Relaxed structures from a DFT study of the etch step (*N)3Si(NH2) + HF(g) → (*N)2SiF(NH2) + *NH (HF breaking the Si-N back bond, with a neighbouring group of the surface as the proton's relay) on amorphous Si3N4 with 4.3 NH2 and 4.3 NH per nm²

They can include metastable forms, forms that only their symmetry keeps from distorting, and reference structures, such as a clean host or a free molecule. Many lattices were held, and may come from another functional. Learned potentials proposed many of the starting structures, and made any amorphous part.

A slab (1 F, 29 H, 46 N and 31 Si atoms), relaxed in r2SCAN+rVV10 with the first 39 atoms held:
107
Lattice="10.7284 0 0 0.5929 10.8538 0 0 0 25" pbc="T T F"
H 2.188 4.547 6
H 5.754 2.33 6.18
H 10.494 4.261 6.169
H 3.997 7.335 6.398
H 6.981 8.052 6.418
H 3.483 2.948 6.589
H 6.258 10.457 6.727
H 5.228 4.859 6.786
Si 1.007 4.577 6.898
H 1.956 8.568 7.009
H 10.335 1.802 7.179
N 3.734 6.919 7.282
Si 5.192 1.868 7.478
N 3.711 2.662 7.536
N 8.811 6.255 7.483
H 2.967 10.382 7.474
N 5.474 0.144 7.553
H 8.732 0.884 7.606
H 11.187 8.916 7.608
N 0.959 6.191 7.706
Si 7.428 7.49 7.714
N 8.138 0.096 7.828
Si 4.791 5.75 7.882
Si 2.231 7.385 7.867
N 10.335 8.554 8.019
N 1.193 3.546 8.275
Si 10.277 6.88 8.401
N 3.258 10.443 8.433
Si 10.619 2.415 8.501
N 6.178 6.616 8.522
Si 6.697 0.455 8.707
N 6.376 2.136 8.839
Si 2.889 3.427 8.774
Si 9.291 9.658 8.783
Si 8.696 4.95 8.914
N 7.897 8.588 8.904
N 9.094 3.269 8.985
N 3.942 4.813 9.137
N 2.371 7.853 9.543
Si 2.259 0.79 9.615
N 0.537 1.138 9.563
Si 3.491 9.258 9.628
Si 7.498 3.037 9.835
N 9.799 5.96 9.791
N 7.269 4.744 9.88
N 3.077 2.257 9.989
N 4.981 8.613 9.997
Si 6.639 8.914 10.043
Si 6.424 6.202 10.218
N 7.094 10.532 10.346
N 9.633 10.528 10.316
Si 3.907 5.108 10.815
N 3.431 10.555 10.802
Si 10.519 0.263 10.896
Si 1.955 7.075 11.102
N 7.05 7.585 11.102
N 2.283 5.351 11.26
N 5.013 6.28 11.255
N 7.79 2.511 11.472
Si 10.031 5.743 11.45
Si 8.409 10.331 11.522
Si 3.637 2.445 11.611
N 4.613 3.8 11.606
Si 4.696 7.941 11.622
N 0.973 9.677 11.595
N 11.102 7.051 11.77
N 10.523 4.118 11.858
N 3.03 7.993 12.14
N 4.735 1.273 12.217
N 10.481 1.35 12.271
Si 9.437 2.762 12.278
Si 4.381 10.704 12.256
Si 1.472 4.269 12.402
Si 10.644 8.584 12.421
N 8.975 8.87 12.363
Si 6.438 1.779 12.519
H 4.893 4.087 12.534
N 8.683 5.996 12.5
N 2.216 2.696 12.57
Si 7.933 7.525 12.551
N 5.249 9.272 12.588
Si 2.148 9.373 12.836
N 7.267 0.336 12.884
Si 1.275 1.398 13.236
N 2.948 10.835 13.306
H 8.834 5.541 13.393
H 5.86 9.172 13.389
H 6.472 3.868 13.631
H 7.741 0.202 13.775
N 6.275 2.897 13.835
N 1.647 4.994 13.95
N 0.864 8.828 13.865
N 9.06 2.937 13.991
H 1.429 5.974 14.059
N 7.134 7.681 14.064
H 8.193 3.378 14.271
H 5.435 2.822 14.393
H 9.86 3.297 14.508
H 6.556 6.964 14.474
H 8.882 1.655 14.711
H 0.932 8.232 14.676
N 0.826 1.852 14.838
H 1.4 4.45 14.766
H 7.539 8.286 14.763
H 0.087 1.28 15.244
F 8.804 0.8 15.271
H 1.621 1.829 15.467

A slab (1 F, 29 H, 46 N and 31 Si atoms), relaxed in r2SCAN+rVV10 with the first 39 atoms held:
107
Lattice="10.7284 0 0 0.5929 10.8538 0 0 0 25" pbc="T T F"
H 2.188 4.547 6
H 5.754 2.33 6.18
H 10.494 4.261 6.169
H 3.997 7.335 6.398
H 6.981 8.052 6.418
H 3.483 2.948 6.589
H 6.258 10.457 6.727
H 5.228 4.859 6.786
Si 1.007 4.577 6.898
H 1.956 8.568 7.009
H 10.335 1.802 7.179
N 3.734 6.919 7.282
Si 5.192 1.868 7.478
N 3.711 2.662 7.536
N 8.811 6.255 7.483
H 2.967 10.382 7.474
N 5.474 0.144 7.553
H 8.732 0.884 7.606
H 11.187 8.916 7.608
N 0.959 6.191 7.706
Si 7.428 7.49 7.714
N 8.138 0.096 7.828
Si 4.791 5.75 7.882
Si 2.231 7.385 7.867
N 10.335 8.554 8.019
N 1.193 3.546 8.275
Si 10.277 6.88 8.401
N 3.258 10.443 8.433
Si 10.619 2.415 8.501
N 6.178 6.616 8.522
Si 6.697 0.455 8.707
N 6.376 2.136 8.839
Si 2.889 3.427 8.774
Si 9.291 9.658 8.783
Si 8.696 4.95 8.914
N 7.897 8.588 8.904
N 9.094 3.269 8.985
N 3.942 4.813 9.137
N 2.371 7.853 9.543
N 0.541 1.12 9.528
Si 2.26 0.796 9.614
Si 3.483 9.27 9.637
Si 7.488 3.042 9.813
N 9.797 5.947 9.788
N 7.267 4.746 9.883
N 3.093 2.255 9.983
N 4.98 8.632 10.01
Si 6.642 8.92 10.049
Si 6.417 6.206 10.217
N 7.108 10.538 10.346
N 9.656 10.51 10.317
Si 3.89 5.11 10.816
N 3.407 10.564 10.82
Si 10.54 0.278 10.903
Si 1.936 7.082 11.094
N 7.062 7.582 11.093
N 2.259 5.353 11.246
N 5.003 6.288 11.251
N 7.772 2.5 11.445
Si 10.01 5.776 11.455
Si 8.433 10.363 11.518
Si 3.572 2.446 11.64
N 4.57 3.805 11.645
Si 4.67 7.952 11.62
N 11.066 7.093 11.707
N 0.949 9.719 11.698
N 10.471 4.167 11.935
N 10.485 1.43 12.166
Si 9.446 2.753 12.164
N 3.013 7.989 12.151
N 4.708 1.286 12.255
Si 4.336 10.712 12.294
Si 1.463 4.247 12.402
N 8.944 8.906 12.419
Si 6.405 1.802 12.492
N 2.144 2.662 12.545
N 8.672 6.034 12.524
Si 10.628 8.584 12.454
H 4.753 4.126 12.588
Si 7.901 7.553 12.559
N 5.262 9.283 12.579
N 7.36 0.441 12.895
Si 2.126 9.356 12.917
H 8.863 5.614 13.426
N 2.954 10.813 13.384
Si 1.163 1.345 13.472
H 6.476 3.922 13.487
H 5.65 9.102 13.499
H 7.772 10.695 13.69
N 6.351 2.967 13.811
H 1.782 6.125 13.781
N 1.698 5.122 13.882
N 0.877 8.646 13.894
N 9.086 2.716 14.002
N 7.058 7.666 14.071
H 9.171 1.711 14.214
H 8.133 3.004 14.292
F 0.045 0.423 14.375
H 5.513 2.926 14.382
H 6.507 6.884 14.399
H 9.865 3.145 14.517
H 0.997 7.895 14.555
H 1.172 4.876 14.707
H 7.583 8.066 14.837
N 1.166 2.422 14.874
H 1.983 3.009 14.972
H 0.945 1.957 15.746

A slab (1 F, 29 H, 46 N and 31 Si atoms), relaxed in r2SCAN+rVV10 with the first 39 atoms held:
107
Lattice="10.7284 0 0 0.5929 10.8538 0 0 0 25" pbc="T T F"
H 2.188 4.547 6
H 5.754 2.33 6.18
H 10.494 4.261 6.169
H 3.997 7.335 6.398
H 6.981 8.052 6.418
H 3.483 2.948 6.589
H 6.258 10.457 6.727
H 5.228 4.859 6.786
Si 1.007 4.577 6.898
H 1.956 8.568 7.009
H 10.335 1.802 7.179
N 3.734 6.919 7.282
Si 5.192 1.868 7.478
N 3.711 2.662 7.536
N 8.811 6.255 7.483
H 2.967 10.382 7.474
N 5.474 0.144 7.553
H 8.732 0.884 7.606
H 11.187 8.916 7.608
N 0.959 6.191 7.706
Si 7.428 7.49 7.714
N 8.138 0.096 7.828
Si 4.791 5.75 7.882
Si 2.231 7.385 7.867
N 10.335 8.554 8.019
N 1.193 3.546 8.275
Si 10.277 6.88 8.401
N 3.258 10.443 8.433
Si 10.619 2.415 8.501
N 6.178 6.616 8.522
Si 6.697 0.455 8.707
N 6.376 2.136 8.839
Si 2.889 3.427 8.774
Si 9.291 9.658 8.783
Si 8.696 4.95 8.914
N 7.897 8.588 8.904
N 9.094 3.269 8.985
N 3.942 4.813 9.137
N 2.371 7.853 9.543
N 0.54 1.135 9.546
Si 2.24 0.784 9.633
Si 3.505 9.257 9.625
Si 7.461 3.06 9.82
N 9.801 5.973 9.792
N 7.269 4.759 9.857
N 3.046 2.272 10.012
N 5.003 8.618 9.996
Si 6.667 8.919 10.06
Si 6.445 6.215 10.21
N 9.665 10.421 10.291
N 7.115 10.542 10.355
Si 3.927 5.106 10.821
N 3.455 10.553 10.824
Si 10.478 0.314 10.905
Si 1.986 7.085 11.136
N 7.117 7.568 11.084
N 2.319 5.34 11.346
N 5.035 6.285 11.251
Si 10.057 5.785 11.442
N 7.673 2.623 11.477
Si 8.46 10.344 11.519
Si 3.675 2.454 11.595
N 4.671 3.798 11.586
Si 4.708 7.938 11.607
N 1.019 9.766 11.651
N 10.523 4.149 11.834
N 0.399 7.091 11.788
N 10.14 1.359 12.124
Si 9.392 2.787 12.113
N 4.785 1.282 12.164
N 3.063 8.024 12.161
Si 4.511 10.67 12.204
Si 1.438 4.202 12.428
Si 10.698 8.643 12.45
N 9.011 8.898 12.425
Si 6.452 1.803 12.503
H 4.945 4.091 12.515
N 8.717 6.011 12.515
N 5.401 9.243 12.507
Si 7.965 7.546 12.552
N 2.322 2.706 12.683
N 7.266 0.351 12.875
Si 2.207 9.459 12.856
H 8.925 5.638 13.433
H 5.77 9.095 13.439
N 3.229 10.751 13.433
H 7.844 0.274 13.7
H 6.41 3.803 13.758
Si 2.235 1.496 13.93
N 6.356 2.806 13.939
N 0.941 8.862 13.899
N 9.166 3.006 13.988
N 1.272 4.854 14.044
H 0.947 5.818 14.025
N 7.151 7.629 14.074
H 9.693 2.193 14.322
H 8.183 2.952 14.32
H 9.666 3.82 14.349
H 5.518 2.612 14.493
H 6.7 6.829 14.491
H 2.131 4.848 14.585
H 1.077 8.171 14.624
F 0.807 1.539 14.664
H 7.501 8.269 14.77
N 3.406 1.923 15.141
H 3.189 2.764 15.663
H 3.59 1.181 15.807

A slab (1 F, 29 H, 46 N and 31 Si atoms), relaxed in r2SCAN+rVV10 with the first 39 atoms held:
107
Lattice="10.7284 0 0 0.5929 10.8538 0 0 0 25" pbc="T T F"
H 2.188 4.547 6
H 5.754 2.33 6.18
H 10.494 4.261 6.169
H 3.997 7.335 6.398
H 6.981 8.052 6.418
H 3.483 2.948 6.589
H 6.258 10.457 6.727
H 5.228 4.859 6.786
Si 1.007 4.577 6.898
H 1.956 8.568 7.009
H 10.335 1.802 7.179
N 3.734 6.919 7.282
Si 5.192 1.868 7.478
N 3.711 2.662 7.536
N 8.811 6.255 7.483
H 2.967 10.382 7.474
N 5.474 0.144 7.553
H 8.732 0.884 7.606
H 11.187 8.916 7.608
N 0.959 6.191 7.706
Si 7.428 7.49 7.714
N 8.138 0.096 7.828
Si 4.791 5.75 7.882
Si 2.231 7.385 7.867
N 10.335 8.554 8.019
N 1.193 3.546 8.275
Si 10.277 6.88 8.401
N 3.258 10.443 8.433
Si 10.619 2.415 8.501
N 6.178 6.616 8.522
Si 6.697 0.455 8.707
N 6.376 2.136 8.839
Si 2.889 3.427 8.774
Si 9.291 9.658 8.783
Si 8.696 4.95 8.914
N 7.897 8.588 8.904
N 9.094 3.269 8.985
N 3.942 4.813 9.137
N 2.371 7.853 9.543
N 0.539 1.135 9.546
Si 2.24 0.784 9.633
Si 3.505 9.257 9.625
Si 7.461 3.06 9.82
N 9.801 5.973 9.792
N 7.269 4.759 9.857
N 3.045 2.272 10.012
N 5.003 8.618 9.997
Si 6.667 8.918 10.06
Si 6.445 6.215 10.21
N 9.664 10.421 10.291
N 7.115 10.542 10.355
Si 3.928 5.106 10.821
N 3.455 10.553 10.824
Si 10.477 0.314 10.906
Si 1.985 7.084 11.136
N 7.118 7.567 11.083
N 2.319 5.34 11.346
N 5.035 6.285 11.251
Si 10.056 5.785 11.442
N 7.673 2.624 11.477
Si 8.459 10.344 11.518
Si 3.675 2.454 11.595
N 4.672 3.798 11.585
Si 4.708 7.938 11.607
N 1.019 9.765 11.65
N 10.523 4.149 11.833
N 0.399 7.09 11.789
N 10.14 1.359 12.124
Si 9.392 2.787 12.112
N 4.785 1.282 12.164
N 3.063 8.023 12.161
Si 4.511 10.67 12.203
Si 1.438 4.202 12.427
Si 10.698 8.643 12.45
N 9.01 8.899 12.424
Si 6.453 1.803 12.503
H 4.947 4.091 12.514
N 8.716 6.011 12.515
N 5.402 9.243 12.507
Si 7.965 7.546 12.552
N 2.322 2.706 12.683
N 7.265 0.351 12.876
Si 2.207 9.458 12.856
H 8.928 5.643 13.435
H 5.757 9.096 13.444
N 3.229 10.75 13.433
H 7.852 0.282 13.696
H 6.413 3.802 13.761
Si 2.235 1.495 13.93
N 6.356 2.806 13.94
N 0.94 8.863 13.898
N 9.168 3.008 13.989
N 1.273 4.855 14.043
H 0.955 5.821 14.023
N 7.154 7.624 14.075
H 9.706 2.203 14.325
H 8.186 2.945 14.321
H 9.657 3.83 14.346
H 5.519 2.612 14.494
H 6.707 6.825 14.497
H 2.13 4.844 14.586
H 1.074 8.175 14.627
F 0.806 1.538 14.663
H 7.476 8.286 14.765
N 3.405 1.922 15.141
H 3.188 2.764 15.664
H 3.589 1.18 15.807

A slab (1 F, 29 H, 46 N and 31 Si atoms), relaxed in r2SCAN+rVV10 with the first 39 atoms held:
107
Lattice="10.7284 0 0 0.5929 10.8538 0 0 0 25" pbc="T T F"
H 2.188 4.547 6
H 5.754 2.33 6.18
H 10.494 4.261 6.169
H 3.997 7.335 6.398
H 6.981 8.052 6.418
H 3.483 2.948 6.589
H 6.258 10.457 6.727
H 5.228 4.859 6.786
Si 1.007 4.577 6.898
H 1.956 8.568 7.009
H 10.335 1.802 7.179
N 3.734 6.919 7.282
Si 5.192 1.868 7.478
N 3.711 2.662 7.536
N 8.811 6.255 7.483
H 2.967 10.382 7.474
N 5.474 0.144 7.553
H 8.732 0.884 7.606
H 11.187 8.916 7.608
N 0.959 6.191 7.706
Si 7.428 7.49 7.714
N 8.138 0.096 7.828
Si 4.791 5.75 7.882
Si 2.231 7.385 7.867
N 10.335 8.554 8.019
N 1.193 3.546 8.275
Si 10.277 6.88 8.401
N 3.258 10.443 8.433
Si 10.619 2.415 8.501
N 6.178 6.616 8.522
Si 6.697 0.455 8.707
N 6.376 2.136 8.839
Si 2.889 3.427 8.774
Si 9.291 9.658 8.783
Si 8.696 4.95 8.914
N 7.897 8.588 8.904
N 9.094 3.269 8.985
N 3.942 4.813 9.137
N 2.371 7.853 9.543
Si 2.255 0.785 9.638
N 0.538 1.145 9.57
Si 3.499 9.255 9.627
Si 7.466 3.05 9.83
N 9.811 5.966 9.785
N 7.273 4.753 9.868
N 3.052 2.267 10.007
N 4.999 8.625 9.992
Si 6.662 8.911 10.053
Si 6.442 6.207 10.209
N 9.665 10.434 10.302
N 7.12 10.531 10.345
Si 3.937 5.091 10.83
N 3.441 10.549 10.83
Si 10.494 0.294 10.88
Si 1.995 7.069 11.134
N 7.105 7.566 11.079
N 5.031 6.286 11.246
N 2.324 5.329 11.348
Si 10.075 5.779 11.44
N 7.697 2.567 11.469
Si 8.445 10.33 11.515
Si 3.702 2.444 11.592
N 4.691 3.783 11.556
Si 4.713 7.938 11.601
N 0.991 9.808 11.726
N 10.535 4.131 11.807
N 0.403 7.107 11.753
N 10.183 1.406 12.131
N 4.796 1.261 12.172
Si 9.335 2.876 12.248
N 3.062 8.027 12.154
Si 4.508 10.662 12.213
Si 1.443 4.179 12.424
N 8.99 8.878 12.429
Si 6.462 1.803 12.545
H 5.13 3.993 12.451
N 8.775 6.03 12.523
Si 7.953 7.509 12.548
Si 10.686 8.621 12.47
N 5.409 9.239 12.51
N 2.334 2.679 12.664
N 7.405 0.416 12.878
Si 2.212 9.437 12.89
H 10.198 0.948 13.034
H 8.637 5.337 13.251
N 3.237 10.733 13.449
H 5.742 9.054 13.453
H 7.921 10.727 13.726
Si 2.243 1.491 13.935
N 6.151 2.837 13.87
N 9.038 3.254 13.92
N 0.939 8.822 13.916
N 1.291 4.784 14.048
N 7.056 7.582 14.04
H 0.704 5.608 14.132
H 6.872 3.398 14.296
H 6.534 6.747 14.284
H 9.912 3.53 14.365
H 8.643 2.496 14.467
H 5.357 2.611 14.463
H 2.169 4.983 14.515
F 0.778 1.475 14.589
H 1.081 8.102 14.612
H 7.623 7.849 14.836
N 3.356 1.941 15.174
H 3.151 2.826 15.622
H 3.496 1.241 15.893

A slab (1 F, 29 H, 46 N and 31 Si atoms), relaxed in r2SCAN+rVV10 with the first 39 atoms held:
107
Lattice="10.7284 0 0 0.5929 10.8538 0 0 0 25" pbc="T T F"
H 2.188 4.547 6
H 5.754 2.33 6.18
H 10.494 4.261 6.169
H 3.997 7.335 6.398
H 6.981 8.052 6.418
H 3.483 2.948 6.589
H 6.258 10.457 6.727
H 5.228 4.859 6.786
Si 1.007 4.577 6.898
H 1.956 8.568 7.009
H 10.335 1.802 7.179
N 3.734 6.919 7.282
Si 5.192 1.868 7.478
N 3.711 2.662 7.536
N 8.811 6.255 7.483
H 2.967 10.382 7.474
N 5.474 0.144 7.553
H 8.732 0.884 7.606
H 11.187 8.916 7.608
N 0.959 6.191 7.706
Si 7.428 7.49 7.714
N 8.138 0.096 7.828
Si 4.791 5.75 7.882
Si 2.231 7.385 7.867
N 10.335 8.554 8.019
N 1.193 3.546 8.275
Si 10.277 6.88 8.401
N 3.258 10.443 8.433
Si 10.619 2.415 8.501
N 6.178 6.616 8.522
Si 6.697 0.455 8.707
N 6.376 2.136 8.839
Si 2.889 3.427 8.774
Si 9.291 9.658 8.783
Si 8.696 4.95 8.914
N 7.897 8.588 8.904
N 9.094 3.269 8.985
N 3.942 4.813 9.137
N 2.371 7.853 9.543
Si 2.263 0.793 9.62
N 0.542 1.139 9.558
Si 3.491 9.26 9.626
Si 7.496 3.03 9.844
N 9.797 5.969 9.785
N 7.275 4.744 9.891
N 3.079 2.259 9.997
N 4.979 8.618 9.998
Si 6.637 8.917 10.041
Si 6.425 6.202 10.218
N 7.099 10.532 10.347
N 9.644 10.525 10.31
Si 3.934 5.083 10.826
N 3.428 10.551 10.81
Si 10.521 0.281 10.893
Si 1.978 7.047 11.094
N 7.03 7.593 11.109
N 2.309 5.328 11.281
N 5.013 6.281 11.251
Si 10.026 5.736 11.439
N 7.792 2.47 11.464
Si 8.422 10.325 11.507
Si 3.665 2.447 11.62
N 4.657 3.782 11.592
Si 4.707 7.941 11.621
N 0.961 9.679 11.586
N 10.516 4.111 11.804
N 0.394 7.03 11.755
N 3.028 7.981 12.144
N 4.744 1.264 12.24
N 10.498 1.352 12.272
Si 9.443 2.759 12.281
N 8.98 8.848 12.338
Si 4.378 10.705 12.273
Si 1.437 4.239 12.374
Si 10.64 8.557 12.356
H 5.125 3.992 12.472
N 8.722 6.018 12.509
Si 7.928 7.513 12.55
Si 6.458 1.754 12.551
N 2.237 2.712 12.581
N 5.24 9.27 12.599
Si 2.153 9.375 12.794
N 7.33 0.325 12.887
H 8.557 5.314 13.22
Si 1.298 1.418 13.279
N 2.926 10.822 13.307
H 5.828 9.142 13.417
H 7.718 0.058 13.784
N 6.226 2.863 13.833
N 9.056 3.198 13.923
N 0.843 8.806 13.861
N 1.317 4.855 13.999
H 0.886 5.77 14.073
N 7.098 7.683 14.052
H 7.038 3.342 14.205
H 9.861 3.668 14.33
H 6.58 6.899 14.428
H 8.855 2.399 14.518
H 5.523 2.643 14.524
H 2.19 4.868 14.516
H 1.005 8.047 14.515
H 10.735 9.848 14.629
H 7.622 8.139 14.788
N 0.972 1.812 14.899
H 0.914 2.793 15.136
F 10.114 10.481 15.108
H 0.301 1.25 15.409

A slab (1 F, 29 H, 46 N and 31 Si atoms), relaxed in r2SCAN+rVV10 with the first 39 atoms held:
107
Lattice="10.7284 0 0 0.5929 10.8538 0 0 0 25" pbc="T T F"
H 2.188 4.547 6
H 5.754 2.33 6.18
H 10.494 4.261 6.169
H 3.997 7.335 6.398
H 6.981 8.052 6.418
H 3.483 2.948 6.589
H 6.258 10.457 6.727
H 5.228 4.859 6.786
Si 1.007 4.577 6.898
H 1.956 8.568 7.009
H 10.335 1.802 7.179
N 3.734 6.919 7.282
Si 5.192 1.868 7.478
N 3.711 2.662 7.536
N 8.811 6.255 7.483
H 2.967 10.382 7.474
N 5.474 0.144 7.553
H 8.732 0.884 7.606
H 11.187 8.916 7.608
N 0.959 6.191 7.706
Si 7.428 7.49 7.714
N 8.138 0.096 7.828
Si 4.791 5.75 7.882
Si 2.231 7.385 7.867
N 10.335 8.554 8.019
N 1.193 3.546 8.275
Si 10.277 6.88 8.401
N 3.258 10.443 8.433
Si 10.619 2.415 8.501
N 6.178 6.616 8.522
Si 6.697 0.455 8.707
N 6.376 2.136 8.839
Si 2.889 3.427 8.774
Si 9.291 9.658 8.783
Si 8.696 4.95 8.914
N 7.897 8.588 8.904
N 9.094 3.269 8.985
N 3.942 4.813 9.137
N 2.371 7.853 9.543
Si 2.251 0.783 9.637
N 0.535 1.141 9.568
Si 3.502 9.254 9.624
Si 7.463 3.051 9.825
N 9.81 5.971 9.787
N 7.275 4.753 9.87
N 3.049 2.265 10.004
N 5.002 8.621 9.985
Si 6.665 8.914 10.055
Si 6.444 6.208 10.208
N 9.664 10.432 10.305
N 7.121 10.534 10.347
Si 3.934 5.089 10.832
N 3.446 10.547 10.828
Si 10.486 0.3 10.888
Si 1.996 7.068 11.134
N 7.106 7.566 11.08
N 5.033 6.281 11.245
N 2.321 5.325 11.357
Si 10.079 5.787 11.442
N 7.689 2.562 11.461
Si 8.446 10.336 11.525
Si 3.693 2.439 11.589
N 4.679 3.779 11.56
Si 4.718 7.934 11.594
N 0.998 9.819 11.733
N 10.531 4.136 11.797
N 0.409 7.116 11.76
N 10.138 1.405 12.128
N 3.068 8.024 12.149
N 4.791 1.263 12.176
Si 9.32 2.882 12.233
Si 4.52 10.655 12.204
Si 1.435 4.16 12.422
N 8.995 8.883 12.437
Si 6.454 1.804 12.543
H 5.119 3.986 12.456
N 8.789 6.046 12.532
Si 7.954 7.516 12.55
Si 10.692 8.632 12.476
N 5.42 9.233 12.496
N 2.317 2.651 12.656
N 7.378 0.411 12.882
Si 2.228 9.434 12.88
H 10.442 1.107 13.054
H 8.608 5.333 13.231
H 5.765 9.057 13.438
N 3.261 10.715 13.445
H 7.921 10.74 13.743
Si 2.27 1.465 13.939
N 6.163 2.864 13.855
N 9.018 3.302 13.896
N 0.957 8.826 13.925
N 7.037 7.581 14.03
N 1.27 4.715 14.065
H 6.903 3.429 14.244
H 0.778 5.597 14.169
H 6.433 6.785 14.208
H 9.866 3.68 14.312
H 8.679 2.542 14.478
H 5.405 2.658 14.491
H 2.131 4.761 14.599
H 1.114 8.08 14.591
N 0.801 1.391 14.796
H 7.608 7.734 14.854
F 3.444 1.935 14.95
H 0.597 0.518 15.265
H 0.497 2.19 15.332

A slab (1 F, 29 H, 46 N and 31 Si atoms), relaxed in r2SCAN+rVV10 with the first 39 atoms held:
107
Lattice="10.7284 0 0 0.5929 10.8538 0 0 0 25" pbc="T T F"
H 2.188 4.547 6
H 5.754 2.33 6.18
H 10.494 4.261 6.169
H 3.997 7.335 6.398
H 6.981 8.052 6.418
H 3.483 2.948 6.589
H 6.258 10.457 6.727
H 5.228 4.859 6.786
Si 1.007 4.577 6.898
H 1.956 8.568 7.009
H 10.335 1.802 7.179
N 3.734 6.919 7.282
Si 5.192 1.868 7.478
N 3.711 2.662 7.536
N 8.811 6.255 7.483
H 2.967 10.382 7.474
N 5.474 0.144 7.553
H 8.732 0.884 7.606
H 11.187 8.916 7.608
N 0.959 6.191 7.706
Si 7.428 7.49 7.714
N 8.138 0.096 7.828
Si 4.791 5.75 7.882
Si 2.231 7.385 7.867
N 10.335 8.554 8.019
N 1.193 3.546 8.275
Si 10.277 6.88 8.401
N 3.258 10.443 8.433
Si 10.619 2.415 8.501
N 6.178 6.616 8.522
Si 6.697 0.455 8.707
N 6.376 2.136 8.839
Si 2.889 3.427 8.774
Si 9.291 9.658 8.783
Si 8.696 4.95 8.914
N 7.897 8.588 8.904
N 9.094 3.269 8.985
N 3.942 4.813 9.137
N 2.371 7.853 9.543
Si 2.255 0.785 9.638
N 0.537 1.145 9.57
Si 3.499 9.255 9.626
Si 7.466 3.05 9.83
N 9.811 5.966 9.785
N 7.274 4.753 9.87
N 3.051 2.267 10.008
N 4.999 8.624 9.989
Si 6.662 8.912 10.053
Si 6.442 6.208 10.209
N 9.665 10.432 10.303
N 7.12 10.532 10.345
Si 3.937 5.09 10.83
N 3.441 10.548 10.831
Si 10.493 0.293 10.88
Si 1.995 7.069 11.133
N 7.104 7.566 11.079
N 5.031 6.286 11.246
N 2.324 5.329 11.348
Si 10.076 5.779 11.44
N 7.697 2.566 11.469
Si 8.445 10.328 11.516
Si 3.701 2.444 11.592
N 4.691 3.782 11.555
Si 4.712 7.938 11.598
N 0.405 7.108 11.75
N 0.991 9.808 11.726
N 10.535 4.13 11.806
N 10.181 1.405 12.13
N 4.795 1.261 12.172
Si 9.335 2.875 12.247
N 3.062 8.028 12.153
Si 4.507 10.662 12.213
Si 1.442 4.179 12.425
N 8.99 8.876 12.43
Si 6.461 1.802 12.544
H 5.13 3.991 12.451
N 8.783 6.036 12.529
Si 7.951 7.509 12.548
Si 10.686 8.62 12.47
N 5.409 9.239 12.506
N 2.334 2.679 12.665
N 7.402 0.414 12.877
Si 2.212 9.437 12.889
H 10.202 0.95 13.035
H 8.627 5.332 13.245
H 5.759 9.056 13.444
N 3.236 10.733 13.449
H 7.925 10.729 13.729
Si 2.242 1.491 13.935
N 6.15 2.837 13.869
N 9.037 3.255 13.918
N 0.941 8.818 13.916
N 1.29 4.786 14.047
N 7.036 7.577 14.031
H 0.698 5.605 14.133
H 6.452 6.769 14.22
H 6.871 3.397 14.297
H 9.909 3.533 14.365
H 8.641 2.498 14.466
H 5.356 2.61 14.462
H 2.168 4.991 14.513
F 0.775 1.477 14.586
H 1.084 8.097 14.611
H 7.608 7.753 14.85
N 3.354 1.938 15.176
H 3.15 2.822 15.629
H 3.5 1.235 15.89

A slab (1 F, 29 H, 46 N and 31 Si atoms), relaxed in r2SCAN+rVV10 with the first 39 atoms held:
107
Lattice="10.7284 0 0 0.5929 10.8538 0 0 0 25" pbc="T T F"
H 2.188 4.547 6
H 5.754 2.33 6.18
H 10.494 4.261 6.169
H 3.997 7.335 6.398
H 6.981 8.052 6.418
H 3.483 2.948 6.589
H 6.258 10.457 6.727
H 5.228 4.859 6.786
Si 1.007 4.577 6.898
H 1.956 8.568 7.009
H 10.335 1.802 7.179
N 3.734 6.919 7.282
Si 5.192 1.868 7.478
N 3.711 2.662 7.536
N 8.811 6.255 7.483
H 2.967 10.382 7.474
N 5.474 0.144 7.553
H 8.732 0.884 7.606
H 11.187 8.916 7.608
N 0.959 6.191 7.706
Si 7.428 7.49 7.714
N 8.138 0.096 7.828
Si 4.791 5.75 7.882
Si 2.231 7.385 7.867
N 10.335 8.554 8.019
N 1.193 3.546 8.275
Si 10.277 6.88 8.401
N 3.258 10.443 8.433
Si 10.619 2.415 8.501
N 6.178 6.616 8.522
Si 6.697 0.455 8.707
N 6.376 2.136 8.839
Si 2.889 3.427 8.774
Si 9.291 9.658 8.783
Si 8.696 4.95 8.914
N 7.897 8.588 8.904
N 9.094 3.269 8.985
N 3.942 4.813 9.137
N 2.371 7.853 9.543
Si 2.253 0.785 9.638
N 0.535 1.146 9.574
Si 3.498 9.256 9.628
Si 7.466 3.05 9.827
N 9.814 5.965 9.788
N 7.272 4.752 9.867
N 3.055 2.264 10.001
N 4.997 8.625 9.991
Si 6.66 8.911 10.052
Si 6.442 6.207 10.209
N 9.665 10.43 10.304
N 7.119 10.531 10.344
Si 3.935 5.093 10.831
N 3.436 10.549 10.834
Si 10.493 0.289 10.883
Si 1.992 7.075 11.131
N 7.103 7.566 11.077
N 5.03 6.286 11.245
N 2.318 5.337 11.336
Si 10.08 5.772 11.445
N 7.7 2.562 11.463
Si 8.443 10.325 11.516
Si 3.695 2.439 11.587
N 4.676 3.783 11.564
Si 4.71 7.937 11.6
N 0.989 9.801 11.726
N 10.548 4.123 11.809
N 0.406 7.102 11.765
N 10.178 1.397 12.137
N 4.793 1.259 12.168
Si 9.341 2.875 12.236
N 3.059 8.03 12.151
Si 4.506 10.66 12.215
Si 1.473 4.19 12.422
N 8.987 8.872 12.432
Si 6.461 1.801 12.538
H 5.103 3.994 12.466
N 8.773 6.025 12.517
Si 7.949 7.503 12.545
Si 10.682 8.618 12.475
N 5.407 9.238 12.509
N 2.31 2.654 12.639
N 7.402 0.413 12.875
Si 2.211 9.436 12.891
H 10.183 0.937 13.039
H 8.63 5.336 13.248
H 5.753 9.054 13.448
N 3.234 10.73 13.457
H 7.908 10.724 13.723
Si 2.254 1.492 13.924
N 6.153 2.833 13.863
N 9.015 3.258 13.905
N 0.936 8.83 13.92
N 1.547 4.889 14.009
N 7.036 7.568 14.028
H 1.18 5.83 14.096
H 6.444 6.765 14.218
H 6.865 3.41 14.28
H 9.861 3.575 14.365
H 8.631 2.498 14.457
H 5.363 2.6 14.457
F 0.793 1.516 14.602
H 1.067 8.141 14.649
H 1.251 4.331 14.801
H 7.602 7.75 14.848
N 3.368 2.004 15.132
H 3.311 2.985 15.379
H 3.447 1.438 15.966
